Relaxed structures: amorphous SiO2/HfO2 with an oxide layer of 50% Pa and 50% Ta

Each slab has the added oxide between SiO2 below and HfO2 above. Learned potentials melted, quenched and relaxed it. DFT then relaxed only its middle, for up to 12 steps.

A slab (Hf24O116Pa4Si24Ta4), relaxed in r2SCAN:
172
Lattice="10.5 0 0 0 10.5 0 0 0 30" pbc="T T F"
O 8.393 4.509 5.229
O 8.244 7.063 5.219
O 7.973 9.884 5.303
O 0.347 5.81 5.44
O 7.394 2.097 5.571
O 5.726 4.216 5.704
O 3.001 4.612 5.733
Si 9.213 5.822 5.755
O 9.852 1.128 5.907
Si 7.237 3.66 6.007
Si 8.248 0.815 6.079
Si 8.273 8.459 6.06
O 0.649 3.451 6.15
Si 1.443 4.853 6.243
O 4.195 2.248 6.34
Si 4.308 3.884 6.427
O 9.821 8.393 6.497
Si 0.405 1.994 6.787
O 1.873 1.411 7.038
O 1.326 9.439 7.307
Si 3.43 1.327 7.427
O 9.158 5.789 7.382
O 7.431 8.527 7.475
O 3.8 10.243 7.532
O 7.784 0.582 7.633
O 7.485 3.846 7.62
O 1.698 5.361 7.774
Si 0.031 8.687 7.899
O 4.382 4.26 8.031
O 3.086 7.684 8.094
O 10.147 2.132 8.182
Si 2.68 9.255 8.155
Si 8.338 4.94 8.478
Si 7.905 9.722 8.514
Si 1.965 6.646 8.713
O 0.535 7.417 8.77
O 9.495 9.501 8.844
O 3.798 1.893 8.899
O 7.547 6.036 9.35
Si 4.199 3.354 9.377
O 9.141 4.038 9.556
O 2.436 9.698 9.719
O 6.872 9.754 9.715
Si 9.833 2.584 9.759
O 2.894 3.882 10.15
O 2.42 6.426 10.2
O 5.385 3.377 10.498
O 8.992 1.454 10.598
O 0.469 2.928 10.915
Si 7.685 6.266 10.939
Si 2.854 5.185 11.075
O 0.302 10.199 11.149
Si 6.899 9.227 11.232
Si 1.867 9.826 11.237
O 6.919 7.62 11.311
O 9.223 6.29 11.47
O 4.34 5.487 11.635
O 6.985 5.035 11.695
Si 9.465 0.358 11.766
Si 5.537 4.374 11.791
O 5.535 9.699 11.94
O 8.256 9.777 11.891
O 1.992 8.397 12.015
O 1.694 4.933 12.146
O 2.594 0.439 12.191
Si 0.747 3.625 12.353
Si 9.548 5.916 13.017
O 9.937 4.308 13.135
O 9.73 0.79 13.298
O 5.38 3.845 13.31
O 1.453 2.707 13.461
Si 5.18 9.73 13.517
O 0.232 6.781 13.653
O 4.846 0.761 13.915
O 8.206 6.298 13.852
Pa 2.051 7.757 14
O 3.814 8.987 13.991
Pa 2.775 1.069 14.226
O 3.168 5.789 14.209
O 6.391 8.93 14.229
O 1.301 9.772 14.588
Ta 4.536 4.782 14.811
Ta 7.542 7.651 14.973
O 8.993 8.806 15.027
Hf 10.01 0.072 15.193
O 3.628 2.993 15.178
O 5.751 6.252 15.187
O 8.983 1.87 15.649
O 1.12 1.544 15.772
Pa 10.462 3.401 15.88
O 1.783 7.208 16.102
O 9.262 5.058 16.151
O 6.626 0.618 16.313
O 3.91 0.798 16.62
O 4.399 4.81 16.761
O 7.499 7.209 16.785
O 5.01 8.61 16.759
O 1.705 3.977 16.945
Hf 5.359 6.64 17.348
O 9.633 10.407 17.316
Pa 3.347 2.768 17.434
Ta 5.388 10.294 17.422
Hf 8.114 1.436 17.53
O 9.645 2.986 17.878
Hf 8.685 5.789 17.944
Ta 1.634 6.929 17.91
O 6.654 5.362 18.212
O 6.697 2.654 18.261
O 0.222 5.837 18.308
O 0.996 8.528 18.483
O 7.14 10.189 18.506
O 3.425 6.641 18.569
O 2.308 1.504 18.682
O 8.852 7.588 18.956
O 5.699 7.689 19.116
Hf 9.845 9.562 19.156
O 4.769 0.367 19.269
O 4.227 3.722 19.372
O 8.835 1.253 19.665
Hf 6.316 3.977 19.743
O 8.431 4.563 19.732
Hf 9.754 3.127 19.984
O 1.093 3.789 20.017
Hf 2.856 0.375 20.275
Hf 7.375 7.67 20.342
Hf 6.899 0.348 20.38
Hf 4.173 7.299 20.51
O 0.802 10.139 20.542
O 3.199 8.951 20.638
O 8.513 9.374 20.695
O 5.791 5.805 20.832
O 6.302 2.235 20.86
Hf 2.875 3.9 20.862
O 2.641 5.947 21.222
O 6.124 9.081 21.213
O 2.515 1.989 21.427
O 7.926 6.613 21.934
O 9.755 3.358 22.149
O 10.33 7.491 22.146
O 4.576 3.924 22.454
Hf 0.501 9.454 22.528
O 4.594 0.545 22.614
O 7.207 0.543 22.563
O 9.914 0.647 22.592
O 7.104 3.99 22.573
O 4.644 7.394 22.578
O 1.822 4.017 22.797
Hf 1.153 6.013 22.78
Hf 6.084 2.271 22.95
Hf 6.19 5.804 22.98
O 1.894 0.358 23.121
Hf 0.752 2.215 23.057
O 1.916 7.962 23.327
Hf 5.991 9.484 23.293
Hf 8.765 7.226 23.651
O 6.789 7.752 23.782
Hf 8.676 3.918 23.975
O 10.069 5.65 23.987
Hf 8.544 0.604 24.128
Hf 3.37 4.02 24.099
O 9.504 9.125 24.09
Hf 3.61 7.367 24.236
Hf 3.469 0.74 24.261
O 4.717 2.341 24.49
O 7.438 2.357 24.458
O 4.795 5.632 24.499
O 7.639 5.592 24.477
O 2.34 5.775 24.541
O 9.913 2.274 24.609
O 2.239 2.35 24.662
O 4.171 9.322 24.685
O 6.928 10.161 24.867

A slab (Hf24O116Pa4Si24Ta4), relaxed in r2SCAN:
172
Lattice="10.5 0 0 0 10.5 0 0 0 30" pbc="T T F"
O 4.413 2.258 5.299
O 3.94 5.146 5.349
O 2.058 3.404 5.487
O 4.41 7.723 5.603
O 5.436 10.142 5.69
O 2.868 0.084 5.759
Si 3.628 3.621 5.832
O 1.858 6.798 5.758
O 9.622 7.086 5.807
Si 4.308 0.776 6.047
O 0.536 1.276 5.996
O 7.02 7.79 5.964
Si 3.434 6.524 6.085
O 0.703 9.109 6.177
O 10.113 3.799 6.328
Si 5.616 8.594 6.254
Si 0.883 2.815 6.417
O 7.891 5.193 6.437
Si 0.564 7.515 6.435
Si 1.424 10.497 6.496
Si 8.194 6.815 6.558
O 8.135 2.381 7.149
Si 8.693 3.921 7.101
O 3.928 3.719 7.421
O 4.317 1.161 7.639
O 3.536 6.479 7.695
O 1.507 2.741 7.933
O 5.439 8.671 7.87
O 0.491 7.145 8.031
O 1.609 0.13 8.118
O 8.406 7.182 8.139
O 6.822 0.281 8.167
Si 7.302 1.797 8.433
Si 4.563 2.6 8.376
O 6.127 2.892 8.474
O 8.848 4.271 8.662
Si 1.221 1.483 8.92
Si 6.03 9.64 9.021
O 10.138 1.574 9.131
Si 9.74 7.282 9.077
Si 3.65 6.561 9.277
O 5.238 6.588 9.732
O 9.836 8.739 9.781
O 4.093 2.681 9.888
O 2.782 7.797 9.92
O 7.814 1.712 9.983
O 3.06 5.239 10.013
O 7.063 8.899 10.027
O 4.825 10.168 9.99
Si 8.821 4.691 10.211
O 9.688 6.094 10.22
O 1.882 1.566 10.399
Si 9.336 1.799 10.515
O 7.29 5.031 10.669
O 9.453 3.383 11.02
Si 6.035 5.992 11.022
Si 3.172 2.246 11.117
Si 9.963 9.354 11.288
O 9.834 0.498 11.385
Si 2.357 8.01 11.494
Si 3.247 5.141 11.636
Si 7.107 8.714 11.645
Si 4.571 10.151 11.612
O 0.907 8.732 11.775
O 4.869 5.289 11.939
O 3.989 1.139 11.999
O 2.807 3.594 11.971
O 6.572 7.202 11.979
O 8.65 8.839 12.121
O 3.492 9.029 12.069
O 2.473 6.503 12.173
O 6.028 9.777 12.254
O 7.864 1.123 13.722
O 6.731 4.396 13.75
O 3.569 4.98 14.299
Pa 6.657 2.159 14.62
O 4.938 0.096 14.683
Pa 5.766 5.789 14.72
O 0.77 3.525 14.832
O 7.67 7.079 14.841
O 1.184 6.375 15.201
O 4.902 7.62 15.161
Ta 2.196 4.713 15.456
O 8.337 3.16 15.595
O 5.319 3.457 15.614
Ta 4.553 9.465 15.997
Ta 10.036 3.103 16.218
O 2.702 8.664 16.197
O 2.724 3.29 16.624
O 10.144 8.029 16.598
Ta 1.448 7.431 16.727
Pa 8.025 7.699 16.68
O 6.357 9.233 16.773
O 6.305 1.437 16.89
O 6.636 5.988 16.931
O 3.654 0.464 17.012
O 2.765 5.856 17.022
O 10.191 1.474 17.092
Hf 4.437 2.455 17.127
O 10.225 4.725 17.125
O 8.448 9.366 18.442
O 4.795 4.045 18.531
Pa 6.593 0.154 18.661
O 8.358 6.762 18.746
O 1.208 6.86 18.672
O 4.696 9.37 18.743
O 1.325 9.477 18.66
Hf 10.194 0.357 18.923
O 8.336 1.405 18.913
O 1.457 1.497 18.93
O 8.27 4.219 18.858
O 4.711 1.492 18.96
O 1.351 4.329 19.043
Hf 6.557 5.415 19.016
O 4.811 6.612 18.954
Hf 3.01 0.122 19.116
Hf 3.094 5.388 19.092
Hf 10.042 5.263 19.153
Hf 4.812 8.05 20.335
Hf 1.264 8.124 20.33
Hf 8.382 8.1 20.334
Hf 1.369 2.831 20.415
Hf 8.261 2.805 20.374
O 6.631 9.18 20.36
Hf 4.847 2.826 20.454
O 6.49 3.991 20.546
O 10.045 9.257 20.468
O 10.024 3.903 20.643
O 3.188 3.963 20.602
O 3.027 9.175 20.59
O 10.118 1.41 20.736
O 2.959 6.658 20.734
O 6.651 6.665 20.742
O 6.558 1.432 20.782
O 10.077 6.677 20.76
O 3.083 1.391 20.852
O 1.32 2.553 22.466
O 4.821 2.551 22.463
O 8.322 2.551 22.464
O 1.32 7.804 22.473
O 4.819 7.802 22.468
O 8.325 7.801 22.471
O 1.323 0.026 22.663
O 4.823 0.025 22.66
O 8.326 0.024 22.663
O 1.322 5.278 22.666
O 4.821 5.277 22.664
O 8.324 5.276 22.663
Hf 3.073 1.14 22.948
Hf 6.575 1.139 22.948
Hf 10.074 1.14 22.95
Hf 3.072 6.392 22.956
Hf 6.573 6.389 22.954
Hf 10.073 6.392 22.957
Hf 4.822 3.802 24.049
Hf 8.323 3.802 24.05
Hf 1.321 3.804 24.052
Hf 1.323 9.056 24.056
Hf 4.823 9.055 24.052
Hf 8.325 9.054 24.054
O 3.075 2.509 24.419
O 6.572 2.51 24.417
O 10.07 2.508 24.422
O 3.078 7.761 24.428
O 6.57 7.761 24.423
O 10.071 7.759 24.432
O 3.071 4.95 24.479
O 6.572 4.95 24.477
O 10.072 4.949 24.48
O 3.072 10.202 24.476
O 6.574 10.202 24.475
O 10.075 10.201 24.479

A slab (Hf24O116Pa4Si24Ta4), relaxed in r2SCAN:
172
Lattice="10.5 0 0 0 10.5 0 0 0 30" pbc="T T F"
O 0.461 9.756 5.25
O 0.655 1.933 5.356
O 9.621 7.134 5.445
O 3.019 0.403 5.683
O 9.746 4.379 5.749
Si 1.363 0.512 5.859
Si 9.87 8.713 5.944
O 8.379 9.39 5.934
Si 10.28 2.947 6.34
Si 9.252 5.818 6.393
O 5.738 10.232 6.363
Si 4.124 10.233 6.74
O 7.651 5.815 6.799
O 3.642 8.702 6.801
O 8.962 2.128 6.878
O 4.944 6.432 6.877
Si 7.14 9.61 6.991
O 2.16 6.698 7.34
O 0.056 8.493 7.397
O 1.25 0.537 7.476
Si 3.674 7.267 7.512
Si 6.43 6.566 7.591
O 0.745 3.134 7.656
O 10.139 5.967 7.749
O 6.796 8.162 7.654
Si 0.728 7.141 7.992
O 7.773 0.113 8.104
O 4.055 0.388 8.234
Si 8.644 1.46 8.33
Si 0.999 1.764 8.512
O 10.081 1.22 9.1
O 6.143 5.999 9.113
O 3.961 7.389 9.107
O 8.07 2.587 9.386
O 2.265 1.88 9.493
O 0.646 7.042 9.616
Si 3.361 0.678 9.699
O 9.921 4.527 9.999
Si 5.14 6.855 10.066
O 2.511 9.934 10.302
Si 8.892 3.393 10.567
Si 0.341 5.742 10.574
O 5.773 8.208 10.695
O 4.399 1.073 10.884
O 1.823 5.157 10.935
O 4.469 5.835 11.148
O 2.59 7.618 11.338
O 9.842 2.41 11.509
O 7.808 4.106 11.524
Si 2.934 6.091 11.658
Si 2.223 9.118 11.665
O 10.134 6.278 11.932
O 7.576 7.084 12.008
Si 6.526 8.326 12.137
O 0.685 9.272 12.142
Si 4.489 1.599 12.428
O 5.561 2.808 12.429
O 7.172 9.74 12.554
O 3.037 2.089 12.941
Si 8.9 6.718 12.871
Si 9.853 1.944 13.047
O 3.063 9.591 12.969
O 2.823 5.956 13.228
O 5.383 7.959 13.233
O 9.508 0.332 13.287
Pa 6.892 4.118 13.435
Si 10.287 9.373 13.471
O 5.064 0.508 13.552
O 9.284 8.119 13.592
O 8.481 2.504 13.697
O 0.657 2.324 13.912
O 8.431 5.553 13.894
Si 2.241 2.458 14.315
Ta 4.334 9.155 14.314
Pa 7.241 0.547 14.393
O 5.295 5.245 14.581
O 2.538 3.978 14.775
Ta 3.543 5.564 14.934
O 0.429 9.46 14.926
O 6.356 2.666 14.968
O 3.427 7.619 15.116
O 6.308 9.309 15.32
O 2.638 1.561 15.568
O 3.74 9.939 15.929
O 7.86 0.991 16.204
Si 0.027 9.591 16.53
O 7.915 6.827 16.634
O 0.234 0.69 16.761
O 3.294 5.679 16.845
O 8.559 3.442 16.898
O 0.059 5.275 16.93
Hf 6.51 2.581 17.028
O 4.484 3.03 17.047
Hf 6.988 8.488 17.14
O 8.994 9.266 17.06
O 5.469 0.777 17.184
Ta 3.69 1.334 17.204
Hf 3.105 8.414 17.176
O 1.128 8.59 17.169
O 5.13 7.63 17.285
Hf 10.315 2.524 17.373
O 1.652 3.21 17.593
O 6.428 4.574 17.68
Pa 8.656 5.431 17.925
Hf 4.983 5.785 18.291
O 3.203 10.091 18.345
Pa 1.535 5.136 18.483
O 3.05 7.15 18.818
O 7.096 1.965 19.017
O 10.069 3.995 19.012
O 9.989 1.552 19.117
O 10.291 6.605 19.071
O 6.727 6.674 19.062
O 7.027 9.272 19.092
O 3.373 1.859 19.159
O 3.579 4.715 19.339
Hf 8.455 0.204 19.366
O 9.682 9.476 20.106
Hf 3.222 0.07 20.336
O 1.565 3.88 20.555
O 4.645 9.084 20.621
Hf 10.455 2.748 20.696
Hf 3.504 3.119 20.699
O 5.458 3.85 20.729
Hf 10.355 7.767 20.707
Hf 6.561 7.86 20.651
O 1.886 9.075 20.66
Ta 6.896 2.693 20.79
Hf 3.215 7.559 20.772
O 8.432 3.678 20.919
O 8.203 1.048 21.188
O 1.626 1.357 21.188
O 4.805 1.364 21.223
O 1.496 6.526 21.218
O 5.035 6.592 21.158
O 8.447 7.069 21.168
O 3.232 2.53 22.841
O 6.734 2.531 22.842
O 10.235 2.528 22.844
O 3.236 7.78 22.839
O 6.738 7.781 22.838
O 10.238 7.781 22.837
O 3.235 0.003 23.034
O 6.737 0.005 23.036
O 10.235 0.002 23.038
O 3.236 5.253 23.037
O 6.733 5.253 23.036
O 10.232 5.253 23.038
Hf 1.484 1.117 23.326
Hf 4.986 1.117 23.323
Hf 8.486 1.118 23.327
Hf 1.484 6.367 23.322
Hf 4.985 6.368 23.323
Hf 8.482 6.367 23.324
Hf 3.234 3.78 24.426
Hf 6.732 3.781 24.426
Hf 10.233 3.781 24.428
Hf 3.235 9.031 24.424
Hf 6.736 9.031 24.424
Hf 10.235 9.028 24.425
O 1.485 2.485 24.799
O 4.984 2.484 24.796
O 8.486 2.486 24.799
O 1.484 4.926 24.849
O 1.484 7.735 24.793
O 4.987 7.737 24.794
O 8.485 7.736 24.795
O 4.984 10.177 24.848
O 4.984 4.927 24.851
O 8.481 4.926 24.852
O 1.485 10.176 24.851
O 8.484 10.178 24.853

A slab (Hf24O116Pa4Si24Ta4), relaxed in r2SCAN:
172
Lattice="10.5 0 0 0 10.5 0 0 0 30" pbc="T T F"
O 3.448 8.718 5.248
O 0.634 7.739 5.403
O 6.03 9.548 5.378
O 8.596 8.468 5.736
O 4.009 0.845 5.844
O 7.993 0.663 6.009
Si 2.166 7.961 5.974
Si 4.506 9.771 5.959
O 9.42 3.087 6.128
O 9.349 5.873 6.219
O 2.666 6.396 6.2
Si 7.485 9.611 6.151
O 3.148 3.468 6.312
Si 9.773 7.464 6.292
O 10.472 0.589 6.394
Si 9.185 1.55 6.687
Si 3.411 1.947 6.907
Si 9.834 4.478 6.933
Si 2.521 4.906 6.908
O 0.948 4.583 7.082
O 1.863 9.152 7.088
Si 1.078 0.036 7.45
O 2.069 1.305 7.565
O 4.611 9.432 7.557
O 7.209 9.273 7.713
O 10.144 7.732 7.869
O 4.399 2.02 8.204
O 8.902 1.745 8.288
O 3.348 5.159 8.265
O 9.188 4.302 8.422
Si 5.838 8.989 8.511
O 0.243 10.16 8.789
O 5.655 7.423 8.9
Si 10.116 8.71 9.19
Si 9.273 2.939 9.303
Si 4.193 2.276 9.839
O 0.278 2.623 9.783
O 8.633 8.9 9.843
O 5.617 9.799 9.847
Si 3.562 5.201 9.873
O 4.351 3.833 10.191
O 7.157 5.517 10.339
Si 6.044 6.698 10.31
O 2.686 1.976 10.383
O 2.063 5.482 10.405
O 0.47 8.101 10.433
O 8.321 3.206 10.582
O 9.851 5.316 10.7
O 4.544 6.219 10.666
O 5.247 1.534 10.836
Si 1.262 2.382 11.026
Si 8.361 4.754 11.141
Si 5.686 0.029 11.275
O 6.691 7.787 11.329
Si 7.918 8.851 11.299
Si 0.817 5.267 11.395
O 7.265 10.283 11.718
O 0.84 1.12 11.921
O 1.123 3.746 11.976
Si 0.197 8.008 12.038
O 9.076 8.295 12.327
O 4.725 9.896 12.408
O 0.701 6.512 12.466
O 8.355 4.868 12.745
O 0.997 9.195 12.794
O 3.375 7.317 13.023
Si 1.117 0.248 13.247
O 2.681 0.508 13.812
Pa 4.14 8.594 14.048
O 6.219 8.402 14.128
O 8.481 2.579 14.279
O 0.219 0.879 14.406
Pa 8.913 4.484 14.838
O 9.76 7.259 14.767
O 8.618 9.866 14.819
Ta 7.97 8.147 14.896
O 7.379 6.091 15.014
O 2.697 3.615 15.066
Ta 3.028 1.761 15.254
O 1.447 8.854 15.376
O 1.588 6.222 15.528
Ta 9.134 1.168 15.562
O 4.431 6.505 15.6
Si 0.578 7.505 15.704
O 4.736 1.628 15.877
Ta 3.105 5.223 16.085
O 7.369 1.143 16.271
O 9.754 2.878 16.412
O 2.06 1.076 16.576
O 7.436 4.102 16.628
O 9.711 5.322 16.623
O 7.387 8.077 16.626
O 4.792 4.2 16.869
Pa 6.331 6.133 16.979
Hf 6.271 2.515 17.081
O 9.95 0.352 17.15
O 0.128 7.896 17.229
O 3.19 8.768 17.273
Hf 1.314 9.736 17.294
O 2.635 5.088 17.85
Pa 9.353 4.145 18.325
O 4.924 7.097 18.269
O 7.928 2.291 18.606
O 8.036 6.282 18.564
Si 3.942 8.332 18.635
O 2.354 0.036 18.927
O 5.416 2.282 18.928
O 6.078 4.964 18.882
O 8.118 9.385 19.024
O 0.012 2.413 19.111
Hf 4.181 4.291 19.098
O 0.174 9.44 19.133
Hf 9.319 0.614 19.215
O 0.05 5.865 19.17
Hf 9.471 7.69 19.197
O 4.972 9.527 19.197
O 3.004 2.678 19.516
Hf 4.057 0.861 19.712
O 2.794 7.999 19.798
O 8.191 4.185 20.429
O 3.32 5.392 20.401
Hf 6.937 2.52 20.532
Hf 6.935 5.903 20.549
Hf 1.391 2.312 20.626
Hf 1.507 5.973 20.596
Hf 6.773 9.304 20.561
Hf 1.615 9.517 20.614
O 8.011 0.769 20.731
O 8.191 7.568 20.773
O 0.205 0.634 20.994
O 5.695 7.598 21.03
O 0.43 7.728 21.016
O 5.566 0.674 21.066
O 5.579 4.059 21.074
O 0.694 4.155 21.08
O 2.808 0.663 21.233
O 1.519 2.412 22.713
O 6.769 2.402 22.714
O 1.521 5.901 22.708
O 6.771 5.904 22.711
O 1.521 9.404 22.712
O 6.772 9.398 22.714
O 4.244 2.402 22.907
O 9.492 2.407 22.905
O 4.246 5.902 22.904
O 9.495 5.904 22.901
O 4.245 9.401 22.904
O 9.497 9.407 22.907
Hf 0.109 0.657 23.197
Hf 5.36 0.651 23.198
Hf 0.112 4.156 23.195
Hf 5.361 4.153 23.197
Hf 0.112 7.653 23.192
Hf 5.364 7.651 23.197
Hf 2.775 2.403 24.296
Hf 8.026 2.404 24.297
Hf 2.776 5.901 24.293
Hf 8.029 5.902 24.295
Hf 2.777 9.4 24.295
Hf 8.027 9.402 24.296
O 3.923 0.65 24.72
O 1.483 0.659 24.666
O 6.732 0.653 24.667
O 9.173 0.655 24.722
O 1.484 4.159 24.67
O 3.926 4.152 24.721
O 6.735 4.156 24.667
O 9.176 4.154 24.72
O 1.485 7.653 24.664
O 3.925 7.651 24.721
O 6.736 7.653 24.671
O 9.177 7.652 24.717

A slab (Hf24O116Pa4Si24Ta4), relaxed in r2SCAN:
172
Lattice="10.5 0 0 0 10.5 0 0 0 30" pbc="T T F"
O 0.962 0.732 5.414
O 6.463 9.793 5.361
O 8.982 10.395 5.421
O 3.79 0.089 5.642
O 8.366 7.775 5.599
O 9.45 2.54 5.662
O 7.145 3.904 5.742
Si 7.912 9.303 5.94
Si 9.97 1.032 6.022
O 9.337 5.275 5.971
O 4.889 5.607 6.045
O 4.597 8.189 6.089
Si 5.062 9.721 6.199
Si 2.286 0.317 6.278
O 4.737 3.018 6.285
Si 8.681 3.822 6.309
Si 5.747 4.28 6.476
Si 9.066 6.73 6.653
Si 4.341 6.861 6.95
O 0.046 7.358 6.984
O 1.889 9.407 6.99
O 2.49 1.681 7.152
O 2.732 6.909 7.295
Si 3.699 2.698 7.474
Si 1.471 7.931 7.547
O 9.979 0.842 7.638
O 7.829 9.237 7.573
O 5.452 10.163 7.738
O 8.748 3.639 7.929
O 8.011 6.479 7.913
O 3.157 4.156 8.015
O 6.177 4.528 8.027
O 5.326 6.929 8.259
Si 6.609 5.971 8.634
Si 6.807 9.943 8.628
O 4.516 2.015 8.693
O 0.675 4.201 8.653
Si 9.314 0.742 9.112
O 7.668 0.764 9.072
O 1.234 8.139 9.139
Si 9.743 3.62 9.19
Si 2.147 4.198 9.275
O 9.791 2.123 9.828
O 9.815 9.872 9.833
O 6.729 9.013 9.935
O 2.397 2.82 10.076
Si 3.848 2.106 10.209
O 6.781 5.938 10.195
O 9.223 4.629 10.318
Si 0.163 8.555 10.28
O 2.405 5.361 10.372
O 9.76 7.231 10.611
O 3.455 0.681 10.83
O 4.743 2.973 11.286
Si 9.574 5.798 11.367
Si 6.633 9.178 11.539
O 0.929 8.908 11.644
Si 6.723 6.207 11.768
O 5.562 10.328 11.811
Si 2.065 5.43 11.97
O 0.44 5.307 12.14
O 6.252 7.711 12.106
Si 4.024 0.062 12.214
O 8.241 5.931 12.31
O 5.548 5.291 12.359
O 2.481 6.859 12.514
O 7.895 9.632 12.473
Si 4.672 3.946 12.59
O 3.336 9.174 12.57
O 3.062 4.384 12.822
Si 1.962 8.372 12.76
O 3.805 1.027 13.485
O 5.393 3.407 13.946
O 1.317 8.474 14.212
Ta 7.426 9.715 14.344
O 5.627 9.915 14.489
O 0.568 3.591 14.868
O 8.204 4.408 14.947
O 8.15 0.711 15.147
O 8.013 8.158 15.153
Ta 4.017 0.55 15.377
Ta 6.349 4.243 15.478
O 0.961 5.934 15.55
O 3.126 2.215 15.846
Pa 2.381 4.255 15.851
Ta 9.809 4.411 16.01
O 4.502 4.805 16.02
O 3.041 9.636 16.009
Hf 1.655 7.951 16.087
O 6.684 5.831 16.563
O 5.378 0.633 16.659
O 6.53 2.903 16.66
O 5.449 8.039 16.847
O 9.205 2.814 16.967
O 2.915 6.56 16.972
Hf 7.796 1.235 17.076
O 9.345 6.071 17.099
Hf 7.747 7.604 17.085
O 0.458 8.913 17.241
O 0.874 4.023 17.381
O 7.438 9.68 17.365
Pa 4.808 6.237 17.898
Pa 5.383 9.689 18.403
O 9.092 0.827 18.748
O 3.623 4.132 18.655
O 1.139 0.902 18.848
O 6.61 1.291 18.769
O 6.555 7.472 18.829
O 8.984 7.999 18.849
O 3.898 8.155 18.876
O 4.035 0.966 18.96
O 6.092 4.601 19.025
Pa 10.477 2.756 19.103
Hf 10.129 6.2 19.088
O 8.982 4.393 19.161
Hf 0.033 9.579 19.151
Hf 5.22 2.761 19.263
O 1.035 7.609 19.491
O 0.978 4.892 19.768
O 6.637 9.704 20.284
Hf 2.622 0.877 20.426
Hf 7.841 0.923 20.478
Hf 2.723 4.371 20.48
Hf 7.673 7.91 20.535
Hf 2.735 8.086 20.527
O 1.539 2.625 20.628
Hf 7.501 4.624 20.563
O 1.434 9.729 20.634
O 6.675 2.722 20.747
O 3.562 6.194 20.838
O 9.303 2.434 20.902
O 4.035 2.733 20.928
O 9.177 6.306 20.882
O 9.181 9.712 20.887
O 3.921 9.721 20.988
O 6.62 6.289 21.073
O 2.795 0.947 22.612
O 8.048 0.953 22.598
O 2.796 4.436 22.619
O 8.049 4.448 22.598
O 2.799 7.935 22.611
O 8.051 7.946 22.595
O 0.073 0.949 22.808
O 5.319 0.949 22.796
O 0.074 4.447 22.811
O 5.321 4.447 22.801
O 0.077 7.949 22.802
O 5.322 7.945 22.792
Hf 4.201 2.697 23.098
Hf 9.458 2.699 23.09
Hf 4.204 6.195 23.097
Hf 9.459 6.199 23.086
Hf 4.206 9.695 23.089
Hf 9.461 9.698 23.087
Hf 1.541 0.945 24.199
Hf 6.79 0.949 24.181
Hf 1.539 4.444 24.203
Hf 6.793 4.449 24.183
Hf 1.541 7.944 24.197
Hf 6.792 7.948 24.178
O 8.081 6.202 24.55
O 8.08 9.699 24.548
O 0.389 2.696 24.627
O 2.832 2.689 24.576
O 5.641 2.698 24.617
O 8.08 2.702 24.555
O 0.388 6.199 24.623
O 2.831 6.193 24.571
O 5.641 6.202 24.617
O 0.39 9.696 24.624
O 2.833 9.69 24.56
O 5.641 9.698 24.61
